Relaxed structures from a DFT study of H2O adsorbed on bare InAs(110)

They can include metastable forms and reference structures, such as a clean host or a free molecule. Learned potentials proposed many of the starting structures, and made any amorphous part.

A slab (As30H2In30O), relaxed in r2SCAN+rVV10 with the first 24 atoms held:
63
Lattice="12.9027 0 0 0 12.1648 0 0 0 26" pbc="T T F"
As 2.15 1.718 5.001
As 6.451 1.719 5
As 10.752 1.718 5.001
As 2.151 7.801 5
As 6.451 7.801 5
As 10.752 7.801 5
In 0 0.429 5.724
In 4.301 0.43 5.723
In 8.601 0.43 5.723
In 0 6.512 5.723
In 4.301 6.512 5.723
In 8.602 6.512 5.723
In 2.15 3.001 7.326
In 6.451 3 7.326
In 10.753 3.001 7.326
In 2.151 9.083 7.326
In 6.451 9.083 7.326
In 10.752 9.083 7.326
As 0 4.536 7.421
As 4.301 4.535 7.42
As 8.602 4.535 7.42
As 0 10.617 7.421
As 4.301 10.618 7.421
As 8.602 10.618 7.421
In 4.3 0.03 9.539
As 2.149 7.608 9.548
As 6.454 7.607 9.547
In 8.605 0.007 9.563
In 12.899 0.007 9.563
As 2.143 1.565 9.571
As 6.458 1.564 9.57
As 10.752 1.567 9.575
In 4.301 6.059 9.572
In 8.604 6.061 9.574
In 12.901 6.062 9.575
As 10.752 7.618 9.562
As 4.3 10.634 11.634
As 0.023 4.536 11.738
As 4.3 4.515 11.723
As 8.578 4.537 11.737
In 2.165 9.101 11.741
In 6.435 9.101 11.739
As 0.002 10.62 11.701
As 8.599 10.62 11.701
In 10.752 3.023 11.82
In 10.752 9.095 11.776
In 2.161 2.958 11.852
In 6.44 2.958 11.851
In 0.003 0.423 13.415
In 8.6 0.424 13.415
In 4.3 6.514 13.383
In 8.612 6.541 13.405
In 12.891 6.54 13.405
In 4.303 0.231 13.568
As 10.753 1.71 14.127
As 2.164 7.834 14.087
As 6.436 7.834 14.086
As 10.752 7.843 14.128
As 2.17 1.656 14.157
As 6.434 1.659 14.155
H 3.545 10.039 15.047
H 5.078 10.04 15.046
O 4.311 10.63 15.16

A slab (As30H2In30O), relaxed in r2SCAN+rVV10 with the first 24 atoms held:
63
Lattice="12.9027 0 0 0 12.1648 0 0 0 26" pbc="T T F"
As 2.15 1.718 5.001
As 6.451 1.719 5
As 10.752 1.718 5.001
As 2.151 7.801 5
As 6.451 7.801 5
As 10.752 7.801 5
In 0 0.429 5.724
In 4.301 0.43 5.723
In 8.601 0.43 5.723
In 0 6.512 5.723
In 4.301 6.512 5.723
In 8.602 6.512 5.723
In 2.15 3.001 7.326
In 6.451 3 7.326
In 10.753 3.001 7.326
In 2.151 9.083 7.326
In 6.451 9.083 7.326
In 10.752 9.083 7.326
As 0 4.536 7.421
As 4.301 4.535 7.42
As 8.602 4.535 7.42
As 0 10.617 7.421
As 4.301 10.618 7.421
As 8.602 10.618 7.421
In 4.303 0.029 9.539
As 2.15 7.609 9.548
As 6.454 7.609 9.548
In -0.001 0.007 9.563
In 8.607 0.007 9.563
As 2.145 1.564 9.571
As 6.46 1.564 9.57
As 10.754 1.566 9.574
In -0.001 6.062 9.575
In 4.302 6.06 9.572
In 8.604 6.062 9.573
As 10.753 7.618 9.562
As 4.304 10.635 11.635
As 0.027 4.539 11.739
As 4.303 4.516 11.723
As 8.583 4.535 11.735
In 2.169 9.102 11.74
In 6.438 9.101 11.742
As 0.005 10.62 11.701
As 8.602 10.62 11.701
In 6.443 2.959 11.85
In 10.758 3.023 11.819
In 10.755 9.096 11.776
In 2.163 2.959 11.851
In 0.005 0.423 13.415
In 8.602 0.424 13.413
In 4.306 6.516 13.383
In 8.619 6.537 13.403
In 12.898 6.544 13.408
In 4.304 0.233 13.569
As 10.755 1.711 14.127
As 2.172 7.837 14.088
As 6.444 7.832 14.087
As 10.756 7.844 14.128
As 2.171 1.658 14.156
As 6.437 1.66 14.155
H 5.099 10.049 15.046
H 3.565 10.039 15.065
O 4.329 10.635 15.164
